Relaxed structures from a DFT study of the reaction O-HfCl3* + H2O → O-HfCl2(OH)* + HCl (co-reactant's ligand exchange; following O-H* + HfCl4 → O-HfCl3* + HCl; the grafted Hf is bonded to one O and two OH of the surface) on hydroxylated α-Al2O3(0001), with 15.3 bridging OH per nm²

They can include metastable forms and reference structures, such as a clean host or a free molecule. Learned potentials proposed many of the starting structures, and made any amorphous part.

A slab (Al49Cl3H20HfO84), relaxed in r2SCAN+rVV10 with the first 35 atoms held:
157
Lattice="12.5758 0 0 -6.2879 10.891 0 0 0 25" pbc="T T F"
Al 0.001 0 6
Al 8.085 1.556 6
Al 3.594 3.112 6
Al -0.897 4.668 6
Al 7.187 6.224 6
Al 2.696 7.78 6
Al -1.796 9.335 6
O 11.002 0.59 6.137
O 1.299 1.069 6.137
O 3.871 1.453 6.137
O 6.511 2.146 6.137
O 9.383 2.625 6.137
O -0.621 3.009 6.137
O 2.019 3.702 6.137
O 4.892 4.181 6.137
O 7.464 4.565 6.137
O -2.472 5.258 6.137
O 0.401 5.737 6.137
O 2.972 6.121 6.137
O 5.612 6.814 6.137
O -4.091 7.293 6.137
O -1.519 7.677 6.137
O 1.121 8.369 6.137
O 3.994 8.848 6.137
O 6.565 9.233 6.137
O -3.37 9.925 6.137
O -0.498 10.404 6.137
O 2.074 10.789 6.137
Al 5.391 1.038 7.002
Al 0.899 2.594 7.002
Al 8.984 4.149 7.002
Al 4.492 5.705 7.002
Al 0.001 7.261 7.002
Al -4.491 8.817 7.002
Al 3.594 10.373 7.002
Al 2.695 0.516 7.28
Al 10.78 2.074 7.282
Al 6.292 3.63 7.281
Al 1.796 5.187 7.277
Al -2.695 6.744 7.281
Al 5.392 8.299 7.282
Al 0.899 9.857 7.281
O 4.277 0.068 8.28
O 6.79 0.562 8.279
O 9.599 0.934 8.278
O -0.214 1.619 8.281
O 2.298 2.115 8.275
O 5.11 2.492 8.279
O 7.87 3.178 8.283
O 10.383 3.668 8.278
O 0.614 4.045 8.279
O 3.377 4.732 8.281
O 5.889 5.224 8.28
O 8.701 5.598 8.281
O -1.117 6.291 8.275
O 1.399 6.786 8.277
O 4.205 7.153 8.279
O 6.972 7.843 8.278
O -3.092 8.338 8.276
O -0.285 8.714 8.28
O 2.476 9.403 8.28
O 4.992 9.893 8.278
O -4.774 10.266 8.276
Al 3.6 3.106 9.136
Al -0.906 4.667 9.145
Al 2.695 7.786 9.148
Al 8.09 1.557 9.157
Al 7.19 6.223 9.153
Al -1.803 9.339 9.155
Al -6.284 10.883 9.157
Al 5.395 1.036 9.617
Al 0.894 2.573 9.605
Al 8.982 4.151 9.621
Al 4.499 5.709 9.607
Al -0.014 7.283 9.6
Al -4.49 8.814 9.616
Al 3.596 10.377 9.615
O 0.203 5.641 10.435
O 8.365 0.129 10.462
O 11.19 0.478 10.468
O 1.118 0.952 10.46
O 3.868 1.676 10.457
O 6.695 2.04 10.474
O 9.206 2.524 10.475
O -0.606 3.231 10.471
O 2.207 3.594 10.452
O 4.692 4.081 10.483
O 7.46 4.788 10.471
O -2.28 5.138 10.474
O 2.959 6.335 10.461
O 5.801 6.704 10.456
O 8.306 7.182 10.468
O -1.525 7.9 10.463
O 1.305 8.253 10.476
O 3.809 8.735 10.456
O 6.566 9.451 10.465
O -3.181 9.81 10.465
O -0.675 10.297 10.467
Al 1.762 5.184 11.251
Al 2.701 0.502 11.405
Al 10.791 2.068 11.406
Al 6.292 3.633 11.411
Al -2.692 6.732 11.401
Al 5.396 8.294 11.405
Al 0.914 9.87 11.394
Al 12.559 0.009 11.732
Al 8.072 1.589 11.733
Al 3.579 3.106 11.698
Al -0.876 4.655 11.728
Al 7.16 6.244 11.721
Al 2.7 7.816 11.728
Al -1.796 9.341 11.726
O 2.424 2.017 12.548
O -1.275 6.219 12.538
O 4.22 7.311 12.528
O 6.939 0.457 12.607
O 9.61 1.111 12.575
O -0.41 1.533 12.624
O 5.097 2.677 12.575
O 7.655 3.105 12.633
O -1.994 3.55 12.636
O 0.682 4.344 12.633
O 3.164 4.691 12.646
O 6.004 5.128 12.591
O 8.689 5.77 12.595
H 0.652 7.077 12.641
O 6.768 7.763 12.621
O -2.94 8.222 12.603
H 7.51 8.389 12.649
O -0.243 8.875 12.577
O 2.281 9.333 12.61
O 5.128 9.777 12.592
O -4.764 10.436 12.577
O -2.214 10.861 12.621
H 4.815 0.594 12.671
H 0.358 2.126 12.67
H 8.391 3.737 12.686
H 3.949 5.286 12.668
O 1.556 6.69 12.666
H 3.04 9.938 12.659
H 7.3 0.191 13.457
H 9.778 1.34 13.49
H 2.574 1.882 13.489
H 5.258 2.833 13.505
H -1.607 3.264 13.468
H 6.283 4.906 13.482
H 8.757 6.068 13.503
H -1.347 6.188 13.497
H 4.319 7.347 13.485
H -2.66 8.064 13.506
H -0.106 9.141 13.488
H 5.414 9.502 13.466
H -4.601 10.674 13.491
Hf 1.654 5.049 14.203
Cl 3.426 6.286 15.342
Cl 1.934 3.021 15.448
Cl -0.21 5.982 15.419

A slab (Al49Cl3H22HfO85), relaxed in r2SCAN+rVV10 with the first 35 atoms held:
160
Lattice="12.5758 0 0 -6.2879 10.891 0 0 0 25" pbc="T T F"
Al 0.001 0 6
Al 8.085 1.556 6
Al 3.594 3.112 6
Al -0.897 4.668 6
Al 7.187 6.224 6
Al 2.696 7.78 6
Al -1.796 9.335 6
O 11.002 0.59 6.137
O 1.299 1.069 6.137
O 3.871 1.453 6.137
O 6.511 2.146 6.137
O 9.383 2.625 6.137
O -0.621 3.009 6.137
O 2.019 3.702 6.137
O 4.892 4.181 6.137
O 7.464 4.565 6.137
O -2.472 5.258 6.137
O 0.401 5.737 6.137
O 2.972 6.121 6.137
O 5.612 6.814 6.137
O -4.091 7.293 6.137
O -1.519 7.677 6.137
O 1.121 8.369 6.137
O 3.994 8.848 6.137
O 6.565 9.233 6.137
O -3.37 9.925 6.137
O -0.498 10.404 6.137
O 2.074 10.789 6.137
Al 5.391 1.038 7.002
Al 0.899 2.594 7.002
Al 8.984 4.149 7.002
Al 4.492 5.705 7.002
Al 0.001 7.261 7.002
Al -4.491 8.817 7.002
Al 3.594 10.373 7.002
Al 2.695 0.516 7.28
Al 10.779 2.074 7.282
Al 6.292 3.63 7.281
Al 1.796 5.187 7.277
Al -2.695 6.743 7.28
Al 5.392 8.299 7.283
Al 0.899 9.857 7.281
O 4.278 0.068 8.28
O 6.791 0.562 8.279
O 9.6 0.933 8.279
O -0.214 1.619 8.281
O 2.298 2.114 8.275
O 5.11 2.491 8.278
O 7.87 3.178 8.281
O 10.383 3.668 8.277
O 0.613 4.044 8.28
O 3.376 4.733 8.281
O 5.889 5.224 8.281
O 8.699 5.599 8.278
O -1.116 6.292 8.274
O 1.4 6.785 8.279
O 4.205 7.153 8.281
O 6.972 7.843 8.278
O -3.092 8.338 8.276
O -0.284 8.714 8.281
O 2.477 9.403 8.281
O 4.992 9.894 8.279
O -4.774 10.266 8.276
Al 3.6 3.105 9.135
Al -0.908 4.669 9.148
Al 8.09 1.557 9.158
Al 7.191 6.222 9.153
Al 2.695 7.787 9.15
Al -1.801 9.338 9.154
Al -6.284 10.883 9.154
Al 5.398 1.035 9.616
Al 0.891 2.574 9.603
Al 8.982 4.15 9.621
Al 4.499 5.708 9.608
Al -0.014 7.282 9.601
Al -4.489 8.813 9.615
Al 3.597 10.378 9.618
O 0.202 5.641 10.437
O 8.366 0.127 10.464
O 11.191 0.481 10.477
O 1.12 0.951 10.458
O 3.869 1.675 10.456
O 6.694 2.038 10.472
O 9.201 2.518 10.465
O -0.607 3.227 10.474
O 2.207 3.591 10.452
O 4.691 4.08 10.483
O 7.46 4.789 10.469
O -2.279 5.144 10.464
O 2.959 6.334 10.466
O 5.8 6.704 10.457
O 8.304 7.183 10.467
O -1.524 7.9 10.464
O 1.305 8.252 10.479
O 3.809 8.735 10.459
O 6.565 9.45 10.463
O -3.179 9.809 10.463
O -0.674 10.296 10.467
Al 1.76 5.182 11.247
Al 2.707 0.5 11.398
Al 10.779 2.075 11.415
Al 6.294 3.63 11.409
Al -2.693 6.73 11.398
Al 5.395 8.293 11.407
Al 0.915 9.87 11.397
Al 12.566 0 11.722
Al 8.076 1.586 11.735
Al 3.581 3.105 11.696
Al -0.882 4.649 11.734
Al 7.159 6.243 11.72
Al 2.7 7.816 11.732
Al -1.794 9.339 11.725
O 2.425 2.015 12.549
O -1.276 6.217 12.54
O 4.22 7.315 12.534
O 6.94 0.456 12.61
O 9.61 1.125 12.595
O -0.368 1.539 12.622
H 0.402 2.135 12.608
O 5.097 2.675 12.574
O 7.655 3.107 12.626
O -2.021 3.556 12.593
O 0.684 4.339 12.627
O 3.161 4.686 12.649
O 6.002 5.127 12.59
O 8.687 5.775 12.595
H 0.653 7.08 12.65
O 6.767 7.763 12.621
O -2.939 8.223 12.604
H 7.512 8.386 12.647
O -0.243 8.874 12.58
O 2.281 9.333 12.613
O 5.134 9.784 12.595
O -4.756 10.43 12.569
O -2.213 10.861 12.619
H 4.819 0.592 12.669
H 8.398 3.731 12.674
H 3.949 5.276 12.677
O 1.555 6.69 12.676
H 3.035 9.945 12.672
H 7.305 0.196 13.46
H 9.734 1.382 13.515
H 2.588 1.864 13.485
H 5.268 2.831 13.503
H -1.859 3.313 13.52
H 6.288 4.901 13.478
H 8.75 6.078 13.502
H -1.359 6.181 13.499
H 4.325 7.344 13.49
H -2.647 8.058 13.502
H -0.106 9.147 13.488
H 5.411 9.505 13.471
H -4.579 10.647 13.484
Hf 1.642 5.046 14.198
H -0.906 1.794 14.283
O 11.012 2.139 14.925
Cl 3.453 6.211 15.348
Cl -0.198 6.006 15.426
Cl 1.829 2.994 15.453
H -1.061 2.445 15.686

A slab (Al49Cl3H22HfO85), relaxed in r2SCAN+rVV10 with the first 35 atoms held:
160
Lattice="12.5758 0 0 -6.2879 10.891 0 0 0 25" pbc="T T F"
Al 0.001 0 6
Al 8.085 1.556 6
Al 3.594 3.112 6
Al -0.897 4.668 6
Al 7.187 6.224 6
Al 2.696 7.78 6
Al -1.796 9.335 6
O 11.002 0.59 6.137
O 1.299 1.069 6.137
O 3.871 1.453 6.137
O 6.511 2.146 6.137
O 9.383 2.625 6.137
O -0.621 3.009 6.137
O 2.019 3.702 6.137
O 4.892 4.181 6.137
O 7.464 4.565 6.137
O -2.472 5.258 6.137
O 0.401 5.737 6.137
O 2.972 6.121 6.137
O 5.612 6.814 6.137
O -4.091 7.293 6.137
O -1.519 7.677 6.137
O 1.121 8.369 6.137
O 3.994 8.848 6.137
O 6.565 9.233 6.137
O -3.37 9.925 6.137
O -0.498 10.404 6.137
O 2.074 10.789 6.137
Al 5.391 1.038 7.002
Al 0.899 2.594 7.002
Al 8.984 4.149 7.002
Al 4.492 5.705 7.002
Al 0.001 7.261 7.002
Al -4.491 8.817 7.002
Al 3.594 10.373 7.002
Al 2.695 0.516 7.281
Al 10.779 2.073 7.281
Al 6.291 3.631 7.282
Al 1.796 5.187 7.276
Al -2.696 6.744 7.281
Al 5.392 8.298 7.283
Al 0.899 9.857 7.281
O 4.277 0.068 8.28
O 6.79 0.561 8.279
O 9.599 0.933 8.278
O -0.214 1.619 8.281
O 2.298 2.115 8.276
O 5.11 2.491 8.277
O 7.871 3.177 8.282
O 10.383 3.668 8.277
O 0.614 4.045 8.28
O 3.375 4.733 8.28
O 5.889 5.224 8.279
O 8.701 5.599 8.28
O -1.117 6.292 8.276
O 1.399 6.785 8.279
O 4.204 7.153 8.28
O 6.972 7.842 8.279
O -3.091 8.338 8.276
O -0.285 8.714 8.281
O 2.476 9.402 8.28
O 4.992 9.893 8.278
O -4.774 10.266 8.276
Al 3.602 3.106 9.137
Al -0.909 4.666 9.142
Al 2.695 7.787 9.148
Al 8.089 1.557 9.157
Al 7.191 6.221 9.157
Al -1.803 9.34 9.156
Al -6.283 10.882 9.156
Al 5.396 1.037 9.618
Al 0.893 2.573 9.604
Al 8.978 4.15 9.622
Al 4.501 5.707 9.606
Al -0.015 7.284 9.601
Al -4.489 8.812 9.617
Al 3.596 10.376 9.615
O 0.203 5.642 10.439
O 8.366 0.128 10.462
O 11.191 0.476 10.468
O 1.117 0.953 10.46
O 3.867 1.674 10.456
O 6.695 2.04 10.472
O 9.209 2.523 10.471
O -0.606 3.231 10.47
O 2.205 3.591 10.457
O 4.686 4.08 10.475
O 7.458 4.786 10.469
O -2.28 5.138 10.473
O 2.96 6.335 10.465
O 5.8 6.704 10.455
O 8.304 7.181 10.469
O -1.524 7.901 10.465
O 1.305 8.252 10.48
O 3.809 8.735 10.457
O 6.566 9.451 10.464
O -3.181 9.811 10.466
O -0.674 10.296 10.467
Al 1.764 5.182 11.241
Al 2.7 0.503 11.402
Al 10.79 2.067 11.403
Al 6.285 3.629 11.424
Al -2.696 6.735 11.401
Al 5.399 8.291 11.4
Al 0.914 9.872 11.397
Al 12.558 0.007 11.73
Al 8.072 1.592 11.73
Al 3.589 3.101 11.7
Al -0.884 4.656 11.721
Al 7.156 6.233 11.73
Al 2.701 7.818 11.727
Al -1.795 9.346 11.727
O -1.273 6.22 12.54
O 4.219 7.307 12.532
O 6.939 0.458 12.602
O 9.611 1.109 12.574
O -0.409 1.531 12.625
O 2.422 2.019 12.555
O 5.092 2.684 12.589
O 7.661 3.102 12.627
O -1.992 3.549 12.637
O 0.675 4.338 12.634
O 6.004 5.123 12.582
O 8.695 5.77 12.593
H 0.652 7.083 12.65
O 6.767 7.761 12.622
O -2.94 8.226 12.603
H 7.512 8.383 12.646
O -0.244 8.877 12.581
O 2.283 9.332 12.614
O 5.129 9.773 12.593
O -4.765 10.436 12.576
O -2.216 10.867 12.621
H 4.803 0.615 12.681
H 0.365 2.115 12.668
H 8.388 3.743 12.686
O 3.164 4.697 12.651
H 3.951 5.292 12.658
O 1.555 6.692 12.676
H 3.04 9.939 12.662
H 7.289 0.211 13.461
H 9.774 1.352 13.485
H 2.625 1.859 13.482
H 5.234 2.953 13.509
H -1.595 3.256 13.463
H 6.203 4.86 13.491
H 8.747 6.049 13.508
H -1.369 6.175 13.496
H 4.332 7.375 13.484
H -2.66 8.064 13.505
H -0.11 9.157 13.488
H 5.432 9.495 13.46
H -4.601 10.679 13.488
Hf 1.639 5.045 14.184
O 5.565 3.943 15.094
H 4.857 4.542 15.387
Cl -0.204 5.981 15.428
Cl 3.421 6.291 15.385
Cl 1.956 3.044 15.47
H 5.892 3.51 15.887

A slab (Al49Cl3H22HfO85), relaxed in r2SCAN+rVV10 with the first 35 atoms held:
160
Lattice="12.5758 0 0 -6.2879 10.891 0 0 0 25" pbc="T T F"
Al 0.001 0 6
Al 8.085 1.556 6
Al 3.594 3.112 6
Al -0.897 4.668 6
Al 7.187 6.224 6
Al 2.696 7.78 6
Al -1.796 9.335 6
O 11.002 0.59 6.137
O 1.299 1.069 6.137
O 3.871 1.453 6.137
O 6.511 2.146 6.137
O 9.383 2.625 6.137
O -0.621 3.009 6.137
O 2.019 3.702 6.137
O 4.892 4.181 6.137
O 7.464 4.565 6.137
O -2.472 5.258 6.137
O 0.401 5.737 6.137
O 2.972 6.121 6.137
O 5.612 6.814 6.137
O -4.091 7.293 6.137
O -1.519 7.677 6.137
O 1.121 8.369 6.137
O 3.994 8.848 6.137
O 6.565 9.233 6.137
O -3.37 9.925 6.137
O -0.498 10.404 6.137
O 2.074 10.788 6.137
Al 5.39 1.038 7.002
Al 0.899 2.594 7.002
Al 8.984 4.149 7.002
Al 4.492 5.705 7.002
Al 0.001 7.261 7.002
Al -4.49 8.817 7.002
Al 3.594 10.373 7.002
Al 2.695 0.516 7.281
Al 10.779 2.073 7.283
Al 6.292 3.63 7.281
Al 1.796 5.187 7.277
Al -2.695 6.744 7.281
Al 5.393 8.299 7.282
Al 0.898 9.858 7.281
O 4.276 0.069 8.279
O 6.791 0.562 8.28
O 9.598 0.933 8.282
O -0.215 1.619 8.282
O 2.297 2.116 8.277
O 5.11 2.493 8.279
O 7.871 3.177 8.284
O 10.383 3.667 8.279
O 0.614 4.045 8.281
O 3.377 4.732 8.282
O 5.89 5.223 8.281
O 8.701 5.598 8.28
O -1.117 6.291 8.275
O 1.4 6.785 8.277
O 4.205 7.153 8.279
O 6.972 7.842 8.279
O -3.092 8.339 8.275
O -0.285 8.714 8.28
O 2.477 9.404 8.278
O 4.992 9.893 8.278
O -4.775 10.266 8.276
Al 3.601 3.105 9.138
Al -0.907 4.668 9.145
Al 2.694 7.788 9.14
Al 8.088 1.557 9.163
Al 7.193 6.222 9.153
Al -1.803 9.34 9.157
Al -6.284 10.883 9.157
Al 5.395 1.036 9.618
Al 0.893 2.574 9.606
Al 8.982 4.147 9.623
Al 4.502 5.707 9.605
Al -0.015 7.285 9.6
Al -4.488 8.815 9.616
Al 3.594 10.378 9.615
O 0.201 5.643 10.435
O 8.363 0.123 10.47
O 11.19 0.476 10.471
O 1.119 0.953 10.46
O 3.868 1.679 10.457
O 6.696 2.041 10.472
O 9.206 2.52 10.479
O -0.605 3.231 10.475
O 2.206 3.596 10.457
O 4.691 4.083 10.486
O 7.461 4.787 10.472
O -2.28 5.137 10.474
O 2.959 6.333 10.459
O 5.802 6.702 10.455
O 8.306 7.181 10.467
O -1.527 7.898 10.46
O 1.31 8.256 10.473
O 3.813 8.734 10.452
O 6.567 9.451 10.464
O -3.181 9.809 10.464
O -0.678 10.294 10.459
Al 1.759 5.185 11.247
Al 2.704 0.502 11.404
Al 10.79 2.067 11.411
Al 6.294 3.63 11.412
Al -2.692 6.734 11.4
Al 5.403 8.293 11.4
Al 0.9 9.868 11.403
Al 12.561 0.009 11.731
Al 8.07 1.579 11.746
Al 3.578 3.11 11.702
Al -0.88 4.656 11.728
Al 7.163 6.242 11.721
Al 2.708 7.805 11.707
Al -1.789 9.339 11.731
O -1.275 6.22 12.539
O 4.225 7.302 12.521
O 6.929 0.453 12.593
O 9.614 1.105 12.576
O -0.408 1.532 12.627
O 2.422 2.02 12.553
O 5.095 2.681 12.578
O 7.655 3.102 12.637
O -1.996 3.55 12.637
O 0.68 4.351 12.639
O 6.01 5.126 12.595
O 8.691 5.771 12.597
H 0.643 7.096 12.62
O 6.77 7.763 12.62
O -2.939 8.223 12.605
H 7.515 8.386 12.648
O -0.241 8.88 12.57
O 2.318 9.327 12.608
O 5.131 9.773 12.593
H 3.07 9.946 12.625
O -4.763 10.436 12.576
O -2.217 10.864 12.614
H 4.819 0.59 12.665
H 0.364 2.121 12.67
H 8.395 3.729 12.69
O 3.167 4.705 12.654
H 3.95 5.303 12.661
O 1.547 6.704 12.657
H 7.106 0.227 13.511
H 9.77 1.307 13.499
H 2.597 1.877 13.489
H 5.256 2.827 13.51
H -1.62 3.266 13.474
H 6.309 4.89 13.476
H 8.755 6.083 13.501
H -1.363 6.178 13.497
H 4.316 7.367 13.478
H -2.643 8.069 13.504
H -0.083 9.109 13.503
H 5.429 9.496 13.462
H -4.593 10.667 13.489
Hf 1.647 5.074 14.198
H 1.709 9.251 14.286
O 1.016 9.509 14.931
Cl -0.264 5.889 15.434
Cl 3.272 6.509 15.35
Cl 2.102 3.093 15.461
H 1.086 8.887 15.662

A slab (Al49Cl2H21HfO85), relaxed in r2SCAN+rVV10 with the first 35 atoms held:
158
Lattice="12.5758 0 0 -6.2879 10.891 0 0 0 25" pbc="T T F"
Al 0.001 0 6
Al 8.085 1.556 6
Al 3.594 3.112 6
Al -0.897 4.668 6
Al 7.187 6.224 6
Al 2.696 7.78 6
Al -1.796 9.335 6
O 11.002 0.59 6.137
O 1.299 1.069 6.137
O 3.871 1.453 6.137
O 6.511 2.146 6.137
O 9.383 2.625 6.137
O -0.621 3.009 6.137
O 2.019 3.702 6.137
O 4.892 4.181 6.137
O 7.464 4.565 6.137
O -2.472 5.258 6.137
O 0.401 5.737 6.137
O 2.972 6.121 6.137
O 5.612 6.814 6.137
O -4.091 7.293 6.137
O -1.519 7.677 6.137
O 1.121 8.369 6.137
O 3.994 8.848 6.137
O 6.565 9.233 6.137
O -3.37 9.925 6.137
O -0.498 10.404 6.137
O 2.074 10.789 6.137
Al 5.391 1.038 7.002
Al 0.899 2.594 7.002
Al 8.984 4.149 7.002
Al 4.492 5.705 7.002
Al 0.001 7.261 7.002
Al -4.491 8.817 7.002
Al 3.594 10.373 7.002
Al 2.695 0.516 7.281
Al 10.78 2.073 7.281
Al 6.291 3.63 7.281
Al 1.796 5.187 7.276
Al -2.695 6.744 7.281
Al 5.392 8.299 7.283
Al 0.899 9.857 7.281
O 4.276 0.068 8.281
O 6.79 0.561 8.279
O 9.599 0.934 8.278
O -0.214 1.618 8.281
O 2.298 2.113 8.274
O 5.109 2.49 8.28
O 7.87 3.178 8.283
O 10.382 3.669 8.277
O 0.614 4.045 8.276
O 3.378 4.734 8.278
O 5.891 5.225 8.28
O 8.701 5.599 8.281
O -1.118 6.292 8.275
O 1.399 6.786 8.277
O 4.206 7.154 8.279
O 6.972 7.843 8.279
O -3.092 8.339 8.277
O -0.286 8.715 8.281
O 2.477 9.403 8.281
O 4.992 9.893 8.279
O -4.774 10.265 8.278
Al 3.598 3.107 9.136
Al -0.905 4.667 9.142
Al 8.089 1.556 9.156
Al 7.191 6.223 9.153
Al 2.695 7.785 9.151
Al -1.803 9.339 9.156
Al -6.283 10.883 9.158
Al 5.392 1.037 9.618
Al 0.895 2.573 9.605
Al 8.983 4.151 9.62
Al 4.499 5.708 9.605
Al -0.014 7.282 9.6
Al -4.489 8.816 9.618
Al 3.596 10.374 9.615
O 2.209 3.597 10.441
O 0.201 5.641 10.433
O 8.365 0.128 10.462
O 11.189 0.476 10.469
O 1.118 0.952 10.463
O 3.865 1.674 10.463
O 6.695 2.039 10.473
O 9.205 2.524 10.473
O -0.61 3.228 10.464
O 4.696 4.08 10.477
O 7.462 4.789 10.471
O -2.28 5.139 10.474
O 2.961 6.336 10.458
O 5.801 6.704 10.458
O 8.307 7.183 10.47
O -1.523 7.899 10.466
O 1.304 8.253 10.475
O 3.807 8.734 10.461
O 6.566 9.45 10.468
O -3.181 9.811 10.471
O -0.676 10.297 10.467
Al 1.763 5.184 11.251
Al 2.7 0.505 11.421
Al 10.788 2.068 11.401
Al 6.293 3.633 11.408
Al -2.689 6.731 11.403
Al 5.393 8.293 11.406
Al 0.913 9.868 11.393
Al 12.558 0.009 11.731
Al 8.071 1.588 11.731
Al 3.581 3.106 11.695
Al -0.874 4.653 11.721
Al 7.162 6.245 11.719
Al 2.692 7.808 11.733
Al -1.796 9.342 11.726
O -1.269 6.213 12.55
O 4.217 7.307 12.536
O 6.943 0.455 12.61
O 9.609 1.11 12.575
O -0.411 1.536 12.623
O 2.426 2.026 12.553
H 0.352 2.137 12.647
O 5.102 2.676 12.571
O 7.658 3.106 12.633
O -1.997 3.55 12.631
O 0.682 4.317 12.609
O 3.171 4.692 12.623
O 6.008 5.128 12.59
H 3.945 5.299 12.647
O 8.691 5.772 12.599
H 0.652 7.048 12.646
O 6.767 7.762 12.624
O -2.936 8.22 12.608
O -0.244 8.877 12.577
O 2.28 9.33 12.613
O 5.128 9.777 12.595
O -4.767 10.437 12.584
O -2.215 10.858 12.628
H 4.809 0.598 12.68
H 8.396 3.735 12.683
O 1.559 6.674 12.663
H 7.508 8.39 12.652
H 3.043 9.932 12.658
H 7.32 0.18 13.45
H 9.776 1.352 13.486
H 2.469 2.008 13.517
H 5.259 2.847 13.499
H -1.607 3.268 13.463
H 6.294 4.901 13.477
H -1.366 6.14 13.505
H 8.75 6.088 13.501
H 4.319 7.35 13.492
H -2.629 8.052 13.501
H -0.105 9.153 13.484
H 5.425 9.496 13.464
H -4.599 10.693 13.492
Hf 1.665 4.96 14.199
O 2.023 3.215 15.038
Cl 3.411 6.206 15.398
Cl -0.243 5.76 15.47
H 2.368 3.077 15.922

A slab (Al49Cl2H21HfO85), relaxed in r2SCAN+rVV10 with the first 35 atoms held:
158
Lattice="12.5758 0 0 -6.2879 10.891 0 0 0 25" pbc="T T F"
Al 0.001 0 6
Al 8.085 1.556 6
Al 3.594 3.112 6
Al -0.897 4.668 6
Al 7.187 6.224 6
Al 2.696 7.78 6
Al -1.796 9.335 6
O 11.002 0.59 6.137
O 1.299 1.069 6.137
O 3.871 1.453 6.137
O 6.511 2.146 6.137
O 9.383 2.625 6.137
O -0.621 3.009 6.137
O 2.019 3.702 6.137
O 4.892 4.181 6.137
O 7.464 4.565 6.137
O -2.472 5.258 6.137
O 0.401 5.737 6.137
O 2.972 6.121 6.137
O 5.612 6.814 6.137
O -4.091 7.293 6.137
O -1.519 7.677 6.137
O 1.121 8.369 6.137
O 3.994 8.848 6.137
O 6.565 9.233 6.137
O -3.37 9.925 6.137
O -0.498 10.404 6.137
O 2.074 10.789 6.137
Al 5.391 1.038 7.002
Al 0.899 2.594 7.002
Al 8.984 4.149 7.002
Al 4.492 5.705 7.002
Al 0.001 7.261 7.002
Al -4.491 8.817 7.002
Al 3.594 10.373 7.002
Al 2.695 0.517 7.281
Al 10.78 2.074 7.281
Al 6.291 3.631 7.282
Al 1.796 5.187 7.276
Al -2.695 6.744 7.281
Al 5.392 8.299 7.282
Al 0.899 9.857 7.281
O 4.276 0.068 8.281
O 6.79 0.562 8.279
O 9.599 0.934 8.278
O -0.214 1.618 8.28
O 2.298 2.114 8.275
O 5.109 2.491 8.28
O 7.87 3.178 8.283
O 10.382 3.67 8.278
O 0.614 4.044 8.277
O 3.378 4.732 8.28
O 5.89 5.224 8.281
O 8.701 5.599 8.282
O -1.119 6.292 8.275
O 1.399 6.786 8.275
O 4.206 7.154 8.279
O 6.972 7.842 8.28
O -3.092 8.338 8.277
O -0.286 8.714 8.28
O 2.477 9.403 8.28
O 4.992 9.893 8.278
O -4.774 10.265 8.277
Al 3.598 3.106 9.139
Al -0.905 4.667 9.144
Al 2.694 7.785 9.147
Al 8.09 1.557 9.155
Al 7.191 6.223 9.154
Al -1.803 9.339 9.155
Al -6.283 10.882 9.157
Al 5.393 1.038 9.617
Al 0.893 2.574 9.605
Al 8.983 4.152 9.621
Al 4.499 5.708 9.607
Al -0.016 7.281 9.6
Al -4.49 8.813 9.618
Al 3.596 10.375 9.614
O 2.208 3.593 10.448
O 0.201 5.64 10.428
O 8.365 0.128 10.46
O 11.19 0.476 10.468
O 1.118 0.952 10.461
O 3.868 1.677 10.461
O 6.695 2.04 10.474
O 9.204 2.524 10.473
O -0.611 3.229 10.464
O 4.693 4.082 10.483
O 7.46 4.788 10.471
O -2.28 5.141 10.479
O 2.96 6.335 10.459
O 5.799 6.703 10.459
O 8.306 7.182 10.472
O -1.523 7.899 10.468
O 1.304 8.255 10.472
O 3.809 8.734 10.457
O 6.566 9.45 10.467
O -3.181 9.81 10.468
O -0.676 10.298 10.466
Al 1.76 5.181 11.253
Al 2.701 0.506 11.408
Al 10.789 2.067 11.401
Al 6.291 3.633 11.41
Al -2.69 6.731 11.413
Al 5.395 8.293 11.407
Al 0.914 9.868 11.388
Al 12.559 0.009 11.731
Al 8.071 1.588 11.73
Al 3.577 3.115 11.705
Al -0.883 4.655 11.724
Al 7.16 6.245 11.722
Al 2.698 7.811 11.724
Al -1.797 9.343 11.724
O 4.215 7.307 12.536
O 6.942 0.453 12.609
O 9.608 1.106 12.573
O -0.411 1.533 12.623
O 2.424 2.02 12.554
O 5.097 2.675 12.576
O 7.657 3.103 12.634
O -2.001 3.544 12.631
O 0.673 4.329 12.608
O 3.158 4.694 12.646
O 6.009 5.126 12.594
O 8.688 5.769 12.596
O -1.277 6.208 12.559
O 1.544 6.687 12.644
H 0.646 7.085 12.621
O 6.766 7.763 12.625
O -2.939 8.223 12.608
O -0.245 8.874 12.579
O 2.28 9.328 12.609
O 5.128 9.776 12.594
O -4.765 10.437 12.58
O -2.214 10.861 12.624
H 4.812 0.6 12.673
H 0.354 2.13 12.664
H 8.395 3.733 12.682
H 3.932 5.3 12.662
H 7.508 8.39 12.652
H 3.04 9.933 12.657
H 7.324 0.182 13.448
H 9.779 1.346 13.484
H 2.564 1.895 13.498
H 5.256 2.845 13.504
H -1.604 3.259 13.46
H 6.305 4.894 13.477
H 8.766 6.067 13.503
H -1.236 6.187 13.524
H 4.301 7.372 13.493
H -2.632 8.048 13.499
H -0.104 9.176 13.477
H 5.422 9.5 13.465
H -4.603 10.685 13.491
Hf 1.58 5.067 14.202
O -0.058 5.821 15.016
Cl 3.26 6.395 15.403
Cl 1.899 3.045 15.483
H -0.12 6.18 15.904
